Relaxed structures: Pnma Pt3Ge2(100) on Fm-3m Cu(110)

1 cell of Pt3Ge2(100) on 6 of Cu(110), with [001] along [001]; the film is strained by +3.8% and +0.0% in the plane and −1.8% along its normal. The learned potential PET-MAD placed the film on the substrate, for up to three pairs of terminations. DFT then relaxed up to 6 Å on each side of the interface, with the rest of the substrate held and the rest of the film rigid, and the same atoms of each slab alone.

The interface (60 Cu, 16 Ge and 24 Pt atoms), relaxed in r2SCAN+rVV10:
100
Lattice="0 7.1388 0 -7.5718 0 0 0 0 36" pbc="T T F"
Cu -6.306 1.783 6.525
Cu -3.782 1.783 6.525
Cu -1.258 1.783 6.525
Cu -6.306 5.352 6.525
Cu -3.782 5.352 6.525
Cu -1.258 5.352 6.525
Cu -7.568 3.568 7.66
Cu -5.044 3.568 7.66
Cu -2.52 3.568 7.66
Cu -7.568 7.137 7.66
Cu -5.044 7.137 7.66
Cu -2.52 7.137 7.66
Cu -6.305 1.785 8.958
Cu -3.781 1.785 8.958
Cu -1.257 1.785 8.958
Cu -6.305 5.354 8.958
Cu -3.781 5.354 8.958
Cu -1.257 5.354 8.958
Cu -7.57 0 10.193
Cu -5.046 0 10.193
Cu -2.523 0 10.193
Cu -7.57 3.569 10.193
Cu -5.046 3.569 10.193
Cu -2.523 3.569 10.193
Cu -6.31 1.785 11.431
Cu -3.786 1.785 11.431
Cu -1.262 1.785 11.431
Cu -6.31 5.354 11.431
Cu -3.786 5.354 11.431
Cu -1.262 5.354 11.431
Cu -5.051 0.001 12.709
Cu -2.527 0.001 12.7
Cu -0.003 0 12.709
Cu -5.052 3.57 12.71
Cu -2.527 3.569 12.7
Cu -0.002 3.57 12.709
Cu -6.316 1.785 13.965
Cu -3.794 1.785 13.963
Cu -1.266 1.785 13.962
Cu -6.316 5.355 13.966
Cu -3.794 5.355 13.962
Cu -1.266 5.355 13.961
Cu -5.055 0 15.216
Cu -2.533 0 15.211
Cu -0.011 0 15.216
Cu -5.054 3.571 15.216
Cu -2.533 3.571 15.21
Cu -0.012 3.571 15.217
Cu -6.322 1.787 16.49
Cu -3.792 1.786 16.5
Cu -1.279 1.786 16.5
Cu -6.322 5.354 16.496
Cu -3.794 5.355 16.499
Cu -1.277 5.355 16.499
Cu -7.549 0.005 17.681
Cu -5.098 0.005 17.68
Cu -2.538 0 17.748
Cu -7.549 3.566 17.684
Cu -5.098 3.566 17.682
Cu -2.538 3.571 17.749
Pt -4.003 1.784 19.202
Pt -1.078 1.784 19.203
Pt -4.013 5.357 19.192
Pt -1.067 5.358 19.193
Ge -6.326 1.784 20.016
Ge -6.327 5.358 19.998
Ge -2.541 3.58 20.297
Ge -2.542 7.131 20.302
Pt -4.903 0.001 21.318
Pt -0.185 0.003 21.323
Pt -4.901 3.576 21.311
Pt -0.182 3.575 21.309
Pt -2.542 3.707 22.787
Pt -2.546 6.988 22.798
Ge -4.325 1.786 23.164
Ge -0.761 1.786 23.166
Ge -4.567 5.354 23.212
Ge -0.518 5.354 23.208
Pt -6.332 3.404 23.632
Pt -6.324 0.138 23.657
Pt -3.978 0.025 25.147
Pt -1.1 0.022 25.133
Pt -3.991 3.566 25.121
Pt -1.103 3.574 25.127
Ge -6.331 3.55 26.144
Ge -6.328 0.006 26.178
Ge -2.542 1.81 26.332
Ge -2.544 5.347 26.311
Pt -4.849 1.794 27.294
Pt -0.234 1.795 27.286
Pt -4.859 5.339 27.279
Pt -0.227 5.345 27.279
Pt -2.542 2.085 28.891
Pt -2.542 5.084 28.876
Ge -0.841 0 29.11
Ge -4.239 7.135 29.11
Ge -4.682 3.574 29.216
Ge -0.395 3.57 29.219
Pt -6.331 1.486 29.555
Pt -6.33 5.669 29.554

The strained slab of Pnma Pt3Ge2(100) alone (16 Ge and 24 Pt atoms), relaxed in r2SCAN+rVV10:
40
Lattice="0 7.1388 0 -7.5718 0 0 0 0 24" pbc="T T F"
Pt -3.962 1.784 6.927
Pt -1.123 1.78 6.929
Pt -3.966 5.364 6.923
Pt -1.12 5.368 6.925
Ge -6.329 1.788 7.534
Ge -6.329 5.359 7.526
Ge -2.546 0 7.776
Ge -2.542 3.577 7.751
Pt -4.937 0.005 8.885
Pt -0.158 0.007 8.893
Pt -4.932 3.575 8.875
Pt -0.156 3.576 8.873
Pt -2.544 3.612 10.279
Pt -2.549 7.093 10.303
Ge -4.389 1.787 10.719
Ge -0.703 1.788 10.72
Ge -4.474 5.356 10.741
Ge -0.616 5.356 10.738
Pt -6.325 0.046 11.22
Pt -6.334 3.509 11.196
Pt -3.98 0.018 12.688
Pt -1.102 0.016 12.674
Pt -3.993 3.56 12.662
Pt -1.105 3.567 12.668
Ge -6.33 0 13.719
Ge -6.333 3.544 13.685
Ge -2.544 1.803 13.873
Ge -2.546 5.34 13.852
Pt -4.851 1.788 14.835
Pt -0.236 1.789 14.827
Pt -4.861 5.333 14.82
Pt -0.229 5.339 14.82
Pt -2.544 2.078 16.432
Pt -2.545 5.078 16.416
Ge -4.242 7.129 16.651
Ge -0.844 7.132 16.651
Ge -4.684 3.568 16.757
Ge -0.398 3.563 16.76
Pt -6.333 1.48 17.096
Pt -6.332 5.663 17.095

The interface (60 Cu, 16 Ge and 24 Pt atoms), relaxed in r2SCAN+rVV10:
100
Lattice="0 7.1388 0 -7.5718 0 0 0 0 36" pbc="T T F"
Cu -6.306 1.783 6.532
Cu -3.782 1.783 6.532
Cu -1.258 1.783 6.532
Cu -6.306 5.352 6.532
Cu -3.782 5.352 6.532
Cu -1.258 5.352 6.532
Cu -7.568 3.568 7.667
Cu -5.044 3.568 7.667
Cu -2.52 3.568 7.667
Cu -7.568 7.137 7.667
Cu -5.044 7.137 7.667
Cu -2.52 7.137 7.667
Cu -6.305 1.785 8.965
Cu -3.781 1.785 8.965
Cu -1.257 1.785 8.965
Cu -6.305 5.354 8.965
Cu -3.781 5.354 8.965
Cu -1.257 5.354 8.965
Cu -7.57 0 10.2
Cu -5.046 0 10.2
Cu -2.523 0 10.2
Cu -7.57 3.569 10.2
Cu -5.046 3.569 10.2
Cu -2.523 3.569 10.2
Cu -6.31 1.785 11.438
Cu -3.786 1.785 11.438
Cu -1.262 1.785 11.438
Cu -6.31 5.354 11.438
Cu -3.786 5.354 11.438
Cu -1.262 5.354 11.438
Cu -7.567 3.569 12.701
Cu -5.052 3.569 12.729
Cu -2.535 3.569 12.697
Cu -7.568 7.138 12.702
Cu -5.053 7.138 12.732
Cu -2.534 7.138 12.699
Cu -1.269 1.785 13.944
Cu -1.269 5.352 13.945
Cu -6.301 1.78 13.976
Cu -3.809 1.779 13.97
Cu -6.301 5.356 13.978
Cu -3.81 5.357 13.972
Cu -7.563 3.568 15.191
Cu -2.558 3.567 15.179
Cu -7.563 7.137 15.192
Cu -2.552 7.138 15.187
Cu -5.062 3.566 15.288
Cu -5.06 7.138 15.316
Cu -1.276 1.772 16.447
Cu -1.277 5.363 16.446
Cu -6.317 1.774 16.542
Cu -3.811 1.776 16.526
Cu -6.315 5.36 16.541
Cu -3.813 5.358 16.526
Cu -2.513 3.569 17.595
Cu -0.026 3.569 17.616
Cu -2.557 7.135 17.636
Cu -0.042 7.134 17.644
Cu -5.048 3.563 17.795
Cu -5.085 0 17.907
Pt -1.328 1.747 19.162
Pt -1.328 5.385 19.164
Ge -3.436 7.133 19.832
Ge -7.197 3.563 19.929
Ge -3.12 3.562 19.859
Ge -6.82 7.135 19.859
Pt -5.163 2.038 19.979
Pt -5.163 5.098 19.963
Pt -7.492 1.714 21.624
Pt -2.821 1.729 21.589
Pt -7.482 5.412 21.62
Pt -2.828 5.395 21.586
Ge -5.15 1.799 22.615
Ge -5.15 5.327 22.615
Ge -1.368 3.57 22.733
Ge -1.381 7.126 22.753
Pt -3.737 7.135 23.744
Pt -6.595 3.558 23.758
Pt -3.709 3.557 23.756
Pt -6.576 7.136 23.757
Pt -1.366 3.648 25.235
Pt -1.373 7.07 25.209
Ge -7.108 1.78 25.673
Ge -3.2 1.779 25.674
Ge -6.992 5.352 25.703
Ge -3.313 5.351 25.708
Pt -5.155 0.049 26.149
Pt -5.162 3.531 26.174
Pt -7.55 0.007 27.546
Pt -2.762 0.011 27.553
Pt -7.553 3.543 27.572
Pt -2.768 3.543 27.562
Ge -5.162 3.558 28.719
Ge -5.144 7.134 28.688
Ge -1.368 1.775 28.908
Ge -1.368 5.35 28.863
Pt -6.577 1.759 29.536
Pt -3.729 1.776 29.54
Pt -3.724 5.349 29.519
Pt -6.581 5.362 29.514

The strained slab of Pnma Pt3Ge2(100) alone (16 Ge and 24 Pt atoms), relaxed in r2SCAN+rVV10:
40
Lattice="0 7.1388 0 -7.5718 0 0 0 0 24" pbc="T T F"
Pt -1.374 1.549 6.895
Pt -1.371 5.53 6.908
Ge -7.32 3.526 7.164
Ge -2.993 3.526 7.162
Ge -7.025 7.129 7.274
Ge -3.294 7.126 7.272
Pt -5.159 1.47 7.699
Pt -5.155 4.528 7.665
Pt -7.499 1.856 9.22
Pt -2.818 1.855 9.221
Pt -7.439 5.37 9.163
Pt -2.875 5.368 9.164
Ge -5.157 5.327 10.117
Ge -5.158 1.777 10.174
Ge -1.373 0.002 10.277
Ge -1.372 3.615 10.314
Pt -6.579 0.005 11.32
Pt -3.742 0.003 11.318
Pt -6.573 3.584 11.344
Pt -3.742 3.584 11.349
Pt -1.369 3.636 12.797
Pt -1.376 7.058 12.772
Ge -7.112 1.768 13.236
Ge -3.204 1.767 13.236
Ge -6.996 5.34 13.265
Ge -3.317 5.339 13.27
Pt -5.159 0.037 13.711
Pt -5.165 3.519 13.736
Pt -7.556 3.531 15.134
Pt -2.772 3.531 15.124
Pt -7.554 7.134 15.108
Pt -2.766 7.138 15.115
Ge -5.165 3.546 16.282
Ge -5.148 7.122 16.25
Ge -1.372 5.338 16.425
Ge -1.372 1.763 16.47
Pt -6.581 1.747 17.098
Pt -3.732 1.764 17.102
Pt -6.585 5.35 17.076
Pt -3.728 5.337 17.081
